Relaxed structures: Pnma SrZrO3(001) on I-42d AgInS2(110)

2 cells of SrZrO3(001) on 2 of AgInS2(110), with [010] along [1-10]; the film is strained by +1.3% and −3.6% in the plane and +1.1% along its normal. The learned potential PET-MAD placed the film on the substrate, for up to three pairs of terminations. DFT then relaxed up to 6 Å on each side of the interface, with the rest of the substrate held and the rest of the film rigid, and the same atoms of each slab alone.

The interface (22 Ag, 22 In, 84 O, 44 S, 28 Sr and 28 Zr atoms), relaxed in r2SCAN+rVV10:
228
Lattice="4.9448 6.6801 0 -9.0245 6.6801 0 0 0 56" pbc="T T F"
S -6.695 7.445 6.95
S 0.29 7.445 6.95
S -2.084 4.124 7.464
S -4.124 10.804 7.464
In -8.59 6.461 7.962
In -1.606 6.461 7.962
Ag -6.331 9.622 8
Ag 0.654 9.622 8
Ag -5.825 6.828 9.226
Ag 1.16 6.828 9.226
In -1.015 3.222 9.482
S -3.261 7.445 9.477
S 3.724 7.445 9.477
In -3.055 9.902 9.482
S 1.252 4.226 9.592
S -0.788 10.906 9.592
S -2.163 4.103 11.513
S -4.202 10.783 11.513
In -4.512 3.355 11.561
In 2.472 3.355 11.561
Ag -2.015 6.637 11.58
S -6.621 7.553 11.574
S 0.363 7.553 11.574
Ag -4.055 13.317 11.58
Ag -1.02 3.34 13.637
S -5.615 4.209 13.594
S 1.37 4.209 13.594
In -5.532 6.68 13.637
In 1.452 6.68 13.637
Ag -3.06 10.02 13.637
S -3.193 7.481 13.679
S 3.791 7.481 13.679
In 0 0 15.715
Ag -4.512 3.34 15.715
Ag 2.472 3.34 15.715
In -2.04 6.68 15.715
S -6.686 7.481 15.672
S 0.299 7.481 15.672
S -2.123 4.209 15.757
S -4.163 10.889 15.757
S -1.103 0.869 17.75
S -3.143 7.549 17.75
In -1.02 3.34 17.792
S 1.319 4.141 17.835
Ag -5.532 6.68 17.792
Ag 1.452 6.68 17.792
In -3.06 10.02 17.792
S -0.721 10.821 17.835
S -2.173 4.141 19.828
S -4.213 10.821 19.828
Ag 0 0 19.87
In -4.512 3.34 19.87
In 2.472 3.34 19.87
Ag -2.04 6.68 19.87
S -6.635 7.549 19.913
S 0.35 7.549 19.913
Ag -1.02 3.34 21.948
S -5.615 4.209 21.905
S 1.37 4.209 21.905
In -5.532 6.68 21.948
In 1.452 6.68 21.948
Ag -3.06 10.02 21.948
S -3.193 7.481 21.99
S 3.791 7.481 21.99
S 0.269 7.565 23.927
In -2.039 6.682 24.017
S -6.678 7.462 23.989
Ag -6.446 9.979 23.967
In -4.077 13.336 24.02
Ag -4.515 3.428 24.066
S -2.112 4.215 24.056
S -4.091 10.866 24.113
S 1.345 4.194 26.019
Ag 1.407 6.73 25.989
S -1.086 0.87 26.064
In -0.948 3.344 26.066
S -3.121 7.523 26.08
S -5.634 4.217 26.199
Ag -5.604 6.759 26.182
In -2.988 9.991 26.174
Ag -1.44 6.501 27.629
Ag -8.348 6.684 27.644
S -2.194 4.098 28.061
S -4.142 10.917 28.116
In 0.31 9.816 28.161
In 2.221 3.646 28.255
S 0.74 7.404 28.342
S -6.25 7.869 28.328
O -1.516 9.424 29.415
O 2.507 5.313 29.524
O 0.566 2.977 29.555
O -4.296 6.024 29.693
Sr -1.825 1.738 30.129
Sr -6.548 5.155 30.113
O -4.014 3.243 30.345
Sr -3.876 8.387 30.304
O -8.859 6.777 30.475
Zr -3.026 5.046 30.731
Sr 0.396 5.108 30.698
Zr -7.453 8.375 30.764
Zr -0.447 8.355 30.763
Zr -4.998 11.687 30.781
O -1.631 6.646 30.891
O -5.898 9.749 31.031
O -1.572 3.727 31.684
O 1.201 7.457 31.685
O -3.311 10.811 31.656
O -6.305 6.955 31.801
O 0.732 2.171 32.499
O -3.79 5.406 32.522
O 3.346 5.64 32.513
O -1.119 9.032 32.484
O -3.875 8.269 33.089
O 0.579 5 33.19
Zr -0.678 3.323 33.502
Zr -5.17 6.652 33.48
Zr 1.82 6.666 33.518
Zr -2.706 9.994 33.479
Sr -4.064 3.246 33.628
Sr -8.522 6.596 33.555
Sr -1.811 6.742 33.628
Sr -6.306 10.062 33.62
O -1.919 1.666 33.893
O -6.421 4.97 33.914
O 0.36 7.436 34.746
O -4.155 10.743 34.741
O -1.828 4.487 34.753
O -6.317 7.819 34.755
O 0.446 2.862 35.234
O 2.569 5.72 35.228
O -4.067 6.202 35.234
O -1.943 9.06 35.228
O -4.223 3.367 36.053
O -8.736 6.707 36.053
Sr 0.472 5.062 36.443
Sr -4.04 8.402 36.443
Sr -1.792 1.566 36.465
Sr -6.304 4.906 36.465
Zr -2.916 4.984 36.454
Zr -7.428 8.324 36.454
Zr -0.445 8.324 36.454
Zr -4.957 11.664 36.454
O -1.612 6.602 36.852
O -6.125 9.942 36.852
O -1.767 3.763 37.674
O -6.28 7.104 37.674
O 1.055 7.587 37.679
O -3.457 10.927 37.679
O 0.491 2.096 38.158
O -4.022 5.436 38.158
O 3.31 5.914 38.154
O -1.202 9.254 38.154
O 0.643 4.932 38.979
O -3.869 8.272 38.979
Sr -4.05 3.236 39.366
Zr -0.66 3.314 39.379
Sr -8.562 6.577 39.366
Zr -5.172 6.654 39.379
Sr -1.784 6.733 39.389
Zr 1.812 6.654 39.378
Zr -2.701 9.994 39.378
Sr -6.296 10.074 39.389
O -1.964 1.694 39.777
O -6.476 5.034 39.777
O -1.81 4.532 40.598
O 0.315 7.393 40.603
O -6.323 7.872 40.598
O -4.197 10.733 40.603
O 0.446 2.862 41.083
O 2.569 5.72 41.077
O -4.067 6.202 41.083
O -1.943 9.06 41.077
O -4.223 3.367 41.902
O -8.736 6.707 41.902
Sr -1.792 1.566 42.313
Sr -6.304 4.906 42.313
Zr -2.916 4.984 42.302
Sr 0.472 5.062 42.291
Zr -7.428 8.324 42.302
Zr -0.445 8.324 42.302
Sr -4.04 8.402 42.291
Zr -4.957 11.664 42.302
O -1.612 6.602 42.7
O -6.125 9.942 42.7
O -1.767 3.763 43.522
O -6.28 7.104 43.522
O 1.055 7.587 43.527
O -3.457 10.927 43.527
O 0.491 2.096 44.007
O -4.022 5.436 44.007
O 3.31 5.914 44.002
O -1.202 9.254 44.002
O 0.63 4.945 44.864
O -3.882 8.285 44.864
Sr -4.05 3.238 45.21
Sr -8.562 6.578 45.21
Sr -1.775 6.728 45.175
Sr -6.287 10.068 45.175
Zr -0.637 3.291 45.253
Zr -5.149 6.631 45.253
Zr 1.842 6.641 45.254
Zr -2.67 9.981 45.254
O -1.99 1.714 45.612
O -6.502 5.054 45.612
O -1.956 4.534 46.326
O 0.268 7.539 46.327
O -6.469 7.874 46.326
O -4.245 10.879 46.327
O 0.349 2.809 46.973
O 2.592 5.833 46.97
O -4.163 6.149 46.973
O -1.92 9.173 46.97
Sr -1.823 1.595 48.143
O -4.287 3.415 48.051
Sr -6.336 4.935 48.143
Zr -2.744 4.911 48.092
O -8.8 6.755 48.051
Zr -0.321 8.183 48.094
Zr -7.256 8.251 48.092
Zr -4.833 11.524 48.094
Sr 0.638 4.94 48.35
Sr -3.874 8.281 48.35
O -1.822 6.761 48.498
O -6.334 10.101 48.498
O -1.465 3.84 49.066
O -5.977 7.18 49.066
O 1.077 7.274 49.065
O -3.435 10.614 49.065

The strained slab of Pnma SrZrO3(001) alone (84 O, 28 Sr and 28 Zr atoms), relaxed in r2SCAN+rVV10:
140
Lattice="4.9448 6.6801 0 -9.0245 6.6801 0 0 0 33.6" pbc="T T F"
O 0.176 2.766 7.112
O 2.579 6.013 7.111
O -4.337 6.106 7.112
O -1.933 9.353 7.111
O -3.979 3.185 7.673
O -8.493 6.525 7.674
Sr -1.935 1.671 7.802
Sr -6.447 5.012 7.802
Sr 0.531 5.016 8.036
Sr -3.98 8.355 8.035
Zr -3.06 5.038 8.086
O -1.518 6.533 8.117
Zr -7.572 8.379 8.086
Zr -0.539 8.444 8.085
O -6.03 9.872 8.117
Zr -5.051 11.784 8.085
O -1.653 3.798 9.213
O -6.166 7.137 9.213
O 1.058 7.459 9.212
O -3.454 10.8 9.213
O 0.666 2.076 9.852
O -3.846 5.416 9.851
O 3.384 5.746 9.851
O -1.128 9.087 9.85
O 0.693 4.896 10.565
O -3.819 8.236 10.564
Zr -0.655 3.314 10.929
Zr 1.813 6.648 10.928
Zr -5.167 6.654 10.929
Zr -2.699 9.987 10.928
Sr -4.023 3.219 10.996
Sr -8.534 6.557 10.994
Sr -1.753 6.708 10.973
Sr -6.267 10.05 10.975
O -1.916 1.656 11.312
O -6.426 4.995 11.312
O -1.783 4.501 12.174
O 0.351 7.377 12.178
O -6.295 7.841 12.174
O -4.161 10.717 12.178
O 0.467 2.845 12.656
O 2.591 5.703 12.651
O -4.045 6.185 12.656
O -1.922 9.043 12.651
O -4.202 3.349 13.475
O -8.714 6.689 13.475
Sr -1.77 1.549 13.887
Sr -6.282 4.889 13.887
Zr -2.894 4.966 13.876
Sr 0.494 5.045 13.865
Zr -7.406 8.306 13.876
Zr -0.423 8.307 13.876
Sr -4.018 8.385 13.865
Zr -4.935 11.647 13.876
O -1.591 6.585 14.274
O -6.103 9.925 14.274
O -1.746 3.746 15.096
O -6.258 7.086 15.096
O 1.077 7.57 15.101
O -3.436 10.91 15.101
O 0.512 2.079 15.58
O -4 5.419 15.58
O 3.332 5.897 15.576
O -1.181 9.237 15.576
O 0.665 4.915 16.401
O -3.847 8.255 16.401
Sr -4.028 3.219 16.788
Zr -0.638 3.297 16.801
Sr -8.54 6.559 16.788
Zr -5.151 6.637 16.801
Zr 1.833 6.637 16.8
Sr -1.762 6.716 16.811
Zr -2.679 9.977 16.8
Sr -6.274 10.056 16.811
O -1.942 1.676 17.2
O -6.454 5.016 17.2
O -1.789 4.514 18.021
O 0.337 7.376 18.026
O -6.301 7.854 18.021
O -4.175 10.716 18.026
O 0.467 2.845 18.505
O 2.591 5.703 18.499
O -4.045 6.185 18.505
O -1.922 9.043 18.499
O -4.202 3.349 19.324
O -8.714 6.689 19.324
Sr -1.77 1.549 19.735
Sr -6.282 4.889 19.735
Zr -2.894 4.966 19.724
Sr 0.494 5.045 19.713
Zr -7.406 8.306 19.724
Zr -0.423 8.307 19.724
Sr -4.018 8.385 19.713
Zr -4.935 11.647 19.724
O -1.591 6.585 20.123
O -6.103 9.925 20.123
O -1.746 3.746 20.944
O -6.258 7.086 20.944
O 1.077 7.57 20.95
O -3.436 10.91 20.95
O 0.512 2.079 21.429
O -4 5.419 21.429
O 3.332 5.897 21.424
O -1.181 9.237 21.424
O 0.651 4.927 22.286
O -3.861 8.268 22.286
Sr -4.029 3.221 22.632
Sr -8.541 6.561 22.632
Sr -1.754 6.71 22.597
Sr -6.266 10.05 22.597
Zr -0.615 3.274 22.675
Zr -5.127 6.614 22.675
Zr 1.864 6.623 22.676
Zr -2.649 9.963 22.676
O -1.968 1.697 23.034
O -6.48 5.037 23.034
O -1.935 4.517 23.748
O 0.289 7.522 23.75
O -6.447 7.857 23.748
O -4.223 10.862 23.75
O 0.37 2.792 24.395
O 2.614 5.816 24.392
O -4.142 6.132 24.395
O -1.899 9.156 24.392
O -4.266 3.398 25.473
Zr -2.723 4.894 25.515
O -8.778 6.738 25.473
Zr -7.235 8.234 25.515
Zr -0.299 8.166 25.516
Zr -4.811 11.506 25.516
Sr -1.802 1.577 25.565
Sr -6.314 4.917 25.565
Sr 0.66 4.923 25.772
Sr -3.852 8.263 25.772
O -1.8 6.743 25.92
O -6.313 10.083 25.92
O -1.444 3.823 26.488
O -5.956 7.163 26.488
O 1.099 7.256 26.488
O -3.413 10.596 26.488

The interface (22 Ag, 22 In, 84 O, 44 S, 28 Sr and 28 Zr atoms), relaxed in r2SCAN+rVV10:
228
Lattice="4.9448 6.6801 0 -9.0245 6.6801 0 0 0 56" pbc="T T F"
S -6.695 7.445 6.737
S 0.29 7.445 6.737
S -2.084 4.124 7.251
S -4.124 10.804 7.251
In -8.59 6.461 7.748
In -1.606 6.461 7.748
Ag -6.331 9.622 7.787
Ag 0.654 9.622 7.787
Ag -5.825 6.828 9.013
Ag 1.16 6.828 9.013
In -1.015 3.222 9.269
S -3.261 7.445 9.263
S 3.724 7.445 9.263
In -3.055 9.902 9.269
S 1.252 4.226 9.378
S -0.788 10.906 9.378
In -4.512 3.355 11.348
In 2.472 3.355 11.348
S -2.163 4.103 11.299
S -4.202 10.783 11.299
Ag -2.015 6.637 11.366
S -6.621 7.553 11.36
S 0.363 7.553 11.36
Ag -4.055 13.317 11.366
Ag -1.02 3.34 13.423
S -5.615 4.209 13.381
S 1.37 4.209 13.381
In -5.532 6.68 13.423
In 1.452 6.68 13.423
Ag -3.06 10.02 13.423
S -3.193 7.481 13.466
S 3.791 7.481 13.466
In 0 0 15.501
Ag -4.512 3.34 15.501
Ag 2.472 3.34 15.501
S -2.123 4.209 15.544
In -2.04 6.68 15.501
S -6.686 7.481 15.459
S 0.299 7.481 15.459
S -4.163 10.889 15.544
S -1.103 0.869 17.536
S -3.143 7.549 17.536
In -1.02 3.34 17.579
S 1.319 4.141 17.622
Ag -5.532 6.68 17.579
Ag 1.452 6.68 17.579
In -3.06 10.02 17.579
S -0.721 10.821 17.622
S -2.173 4.141 19.614
S -4.213 10.821 19.614
Ag 0 0 19.657
In -4.512 3.34 19.657
In 2.472 3.34 19.657
Ag -2.04 6.68 19.657
S -6.635 7.549 19.699
S 0.35 7.549 19.699
Ag -1.02 3.34 21.734
S -5.615 4.209 21.692
S 1.37 4.209 21.692
In -5.532 6.68 21.734
In 1.452 6.68 21.734
Ag -3.06 10.02 21.734
S -3.193 7.481 21.777
S 3.791 7.481 21.777
Ag -6.373 9.804 23.638
S -2.285 4.254 23.718
S 0.27 7.594 23.735
In -2.038 6.714 23.813
In -4.08 13.301 23.792
S -6.651 7.334 23.854
S -4.087 10.843 23.88
Ag 0.207 10.178 24.011
S 1.305 4.327 25.492
In -0.958 3.37 25.578
S -1.028 0.898 25.829
S -3.285 7.547 25.775
Ag 1.441 6.896 25.913
In -3.106 9.991 26.003
Ag -5.708 6.712 26.233
S -0.751 10.806 26.279
In 2.343 3.825 27.62
Ag -8.32 6.87 27.578
S -2.001 3.923 27.701
Ag -2.215 6.426 27.744
In 0.76 9.45 27.747
S -4.273 11.111 27.843
S 0.2 7.092 28.119
S -6.24 8.198 28.23
O 1.566 4.407 29.485
O -3.011 7.596 29.631
O -4.047 3.138 29.825
O -8.476 6.559 29.957
Zr -4.406 8.598 30.526
O -1.191 3.779 30.642
Zr 0.151 5.383 30.617
Sr 1.051 2.16 30.706
Sr -3.476 5.428 30.81
Sr 3.516 5.43 30.78
Sr -1.108 8.715 30.821
Zr -2.531 2.205 30.871
Zr -7.097 5.51 30.854
O -5.59 6.897 30.852
O -3.255 10.381 30.888
O 1.404 7.059 31.053
O -0.97 1.259 31.904
O -5.571 4.371 31.881
O -1.263 6.238 31.97
O -5.824 9.512 32.007
O 0.948 4.511 32.203
O -3.536 7.968 32.281
O -3.171 2.879 32.565
O -7.704 6.1 32.631
O 3.557 5.389 33.286
O -0.889 8.668 33.332
Sr -3.338 10.407 33.546
Sr -1.101 3.763 33.604
Zr 2.288 3.777 33.62
Zr -2.244 7.131 33.631
Sr 1.189 7.124 33.626
Sr -5.641 7.15 33.552
Zr -0.211 0.408 33.657
Zr -4.771 3.751 33.653
O 1.04 2.092 33.939
O -3.503 5.449 33.871
O 1.136 4.944 34.903
O 3.259 7.853 34.85
O -3.329 8.296 34.949
O -1.279 11.163 34.858
O -1.14 6.635 35.33
O 0.973 9.5 35.336
O -5.652 9.975 35.33
O -3.539 12.84 35.336
O -1.306 3.798 36.155
O -5.818 7.138 36.155
Sr 3.389 5.492 36.544
Sr -1.123 8.832 36.544
Sr 1.127 1.998 36.566
Zr -2.47 2.075 36.556
Sr -3.386 5.339 36.566
Zr -6.982 5.415 36.556
Zr 0.001 5.417 36.555
Zr -4.511 8.757 36.555
O 1.307 7.036 36.954
O -3.205 10.376 36.954
O -0.968 1.333 37.775
O 1.144 4.198 37.781
O -5.48 4.674 37.775
O -3.368 7.538 37.781
O -3.226 3.001 38.26
O -1.11 5.869 38.255
O -7.738 6.341 38.26
O -5.622 9.21 38.255
O 3.563 5.367 39.08
O -0.949 8.707 39.08
Zr -0.215 0.406 39.48
Zr -4.727 3.746 39.48
Sr -1.13 3.67 39.468
Zr 2.257 3.746 39.48
Sr -5.643 7.01 39.468
Zr -2.255 7.086 39.48
Sr 1.132 7.162 39.49
Sr -3.381 10.502 39.49
O 0.955 2.126 39.879
O -3.558 5.466 39.879
O 1.114 4.961 40.705
O 3.23 7.83 40.7
O -3.398 8.302 40.705
O -1.282 11.171 40.7
O -1.14 6.635 41.179
O 0.973 9.5 41.184
O -5.652 9.975 41.179
O -3.539 12.84 41.184
O -1.306 3.798 42.003
O -5.818 7.138 42.003
Sr 1.127 1.998 42.415
Zr -2.47 2.075 42.404
Sr -3.386 5.339 42.415
Zr -6.982 5.415 42.404
Zr 0.001 5.417 42.404
Sr 3.389 5.492 42.393
Zr -4.511 8.757 42.404
Sr -1.123 8.832 42.393
O 1.307 7.036 42.802
O -3.205 10.376 42.802
O -0.968 1.333 43.624
O 1.144 4.198 43.629
O -5.48 4.674 43.624
O -3.368 7.538 43.629
O -3.226 3.001 44.108
O -1.11 5.869 44.104
O -7.738 6.341 44.108
O -5.622 9.21 44.104
O 3.467 5.448 44.943
O -1.045 8.788 44.943
Zr -0.191 0.38 45.342
Zr -4.703 3.721 45.342
Zr 2.24 3.753 45.331
Zr -2.273 7.093 45.331
Sr 1.176 7.075 45.315
Sr -3.336 10.415 45.315
Sr -1.166 3.697 45.367
Sr -5.678 7.037 45.367
O 1 2.096 45.707
O -3.512 5.436 45.707
O -1.732 1.316 46.441
O -6.244 4.656 46.441
O -0.82 6.578 46.704
O -5.332 9.918 46.704
O 1.232 4.727 46.848
O -3.28 8.067 46.848
O 0.961 9.569 47.099
O -3.551 12.909 47.099
O -1.308 3.805 48.095
O -5.82 7.145 48.095
Zr -2.364 1.94 48.209
Sr 0.99 2.058 48.233
Zr -6.876 5.28 48.209
Sr -3.522 5.399 48.233
Sr 3.399 5.432 48.333
Zr -0.205 5.635 48.294
Sr -1.113 8.772 48.333
Zr -4.717 8.975 48.294
O 1.279 7.041 48.619
O -3.234 10.381 48.619
O -0.955 1.049 49.19
O -5.467 4.389 49.19
O -1.618 6.519 49.287
O -6.131 9.859 49.287

The strained slab of Pnma SrZrO3(001) alone (84 O, 28 Sr and 28 Zr atoms), relaxed in r2SCAN+rVV10:
140
Lattice="4.9448 6.6801 0 -9.0245 6.6801 0 0 0 33.6" pbc="T T F"
O 1.608 4.329 7.014
O -2.905 7.67 7.013
O -3.988 3.124 7.073
O -8.499 6.463 7.072
O -1.27 3.805 7.66
O -5.782 7.145 7.658
Sr 1.105 2.073 7.938
Sr -3.408 5.415 7.938
Zr -2.588 2.225 8.048
Zr 0.194 5.224 7.986
Sr 3.525 5.44 8.05
Zr -7.099 5.565 8.048
Zr -4.319 8.564 7.987
Sr -0.988 8.778 8.05
O 1.299 7.055 8.163
O -3.212 10.395 8.166
O -0.962 1.294 9.18
O -5.473 4.638 9.182
O -1.26 6.165 9.39
O -5.773 9.502 9.39
O 0.808 4.357 9.624
O -3.705 7.693 9.623
O -3.218 2.858 9.813
O -7.731 6.199 9.812
O 3.519 5.417 10.567
O -0.994 8.759 10.567
Zr -0.239 0.44 10.928
Zr -4.75 3.78 10.929
Zr 2.27 3.757 10.949
Zr -2.243 7.098 10.949
Sr 1.169 7.135 10.903
Sr -3.343 10.477 10.904
Sr -1.194 3.733 10.955
Sr -5.707 7.071 10.955
O 1.053 2.064 11.316
O -3.456 5.403 11.316
O 3.24 7.885 12.131
O -1.271 11.226 12.131
O 1.181 4.992 12.242
O -3.332 8.332 12.242
O -1.139 6.647 12.636
O 0.974 9.512 12.641
O -5.651 9.987 12.636
O -3.538 12.852 12.641
O -1.304 3.81 13.46
O -5.817 7.15 13.46
Sr 3.39 5.504 13.85
Sr -1.122 8.844 13.85
Sr 1.128 2.01 13.871
Zr -2.469 2.087 13.861
Zr -6.981 5.427 13.861
Sr -3.385 5.35 13.871
Zr 0.002 5.428 13.861
Zr -4.51 8.768 13.861
O 1.308 7.048 14.259
O -3.204 10.388 14.259
O -0.967 1.345 15.081
O 1.145 4.209 15.086
O -5.479 4.685 15.081
O -3.367 7.549 15.086
O -3.225 3.012 15.565
O -1.109 5.881 15.561
O -7.737 6.352 15.565
O -5.621 9.221 15.561
O 3.564 5.378 16.386
O -0.948 8.718 16.386
Zr -0.213 0.417 16.786
Sr -1.129 3.682 16.773
Zr -4.726 3.757 16.786
Zr 2.259 3.758 16.785
Sr -5.641 7.022 16.773
Zr -2.254 7.098 16.785
Sr 1.133 7.173 16.796
Sr -3.38 10.513 16.796
O 0.956 2.137 17.184
O -3.557 5.477 17.184
O 1.115 4.973 18.011
O 3.231 7.842 18.005
O -3.397 8.313 18.011
O -1.281 11.182 18.005
O -1.139 6.647 18.484
O 0.974 9.512 18.49
O -5.651 9.987 18.484
O -3.538 12.852 18.49
O -1.304 3.81 19.309
O -5.817 7.15 19.309
Sr 1.128 2.01 19.72
Zr -2.469 2.087 19.709
Zr -6.981 5.427 19.709
Sr -3.385 5.35 19.72
Zr 0.002 5.428 19.709
Sr 3.39 5.504 19.698
Zr -4.51 8.768 19.709
Sr -1.122 8.844 19.698
O 1.308 7.048 20.108
O -3.204 10.388 20.108
O -0.967 1.345 20.929
O 1.145 4.209 20.934
O -5.479 4.685 20.929
O -3.367 7.549 20.934
O -3.225 3.012 21.414
O -1.109 5.881 21.409
O -7.737 6.352 21.414
O -5.621 9.221 21.409
O 3.469 5.459 22.248
O -1.044 8.799 22.248
Zr -0.189 0.392 22.648
Zr -4.702 3.732 22.648
Zr 2.241 3.764 22.637
Zr -2.272 7.104 22.637
Sr 1.178 7.087 22.62
Sr -3.335 10.427 22.62
Sr -1.165 3.708 22.673
Sr -5.677 7.048 22.673
O 1.001 2.107 23.012
O -3.511 5.447 23.012
O -1.731 1.327 23.747
O -6.243 4.667 23.747
O -0.819 6.59 24.009
O -5.331 9.93 24.009
O 1.233 4.739 24.154
O -3.279 8.079 24.154
O 0.962 9.581 24.404
O -3.55 12.921 24.404
O -1.307 3.816 25.4
O -5.819 7.157 25.4
Zr -2.363 1.952 25.514
Sr 0.991 2.07 25.538
Zr -6.875 5.292 25.514
Sr -3.521 5.41 25.538
Sr 3.4 5.444 25.639
Zr -0.204 5.646 25.599
Sr -1.112 8.784 25.639
Zr -4.716 8.986 25.599
O 1.28 7.052 25.925
O -3.233 10.392 25.925
O -0.954 1.06 26.495
O -5.466 4.401 26.495
O -1.617 6.531 26.593
O -6.13 9.871 26.593
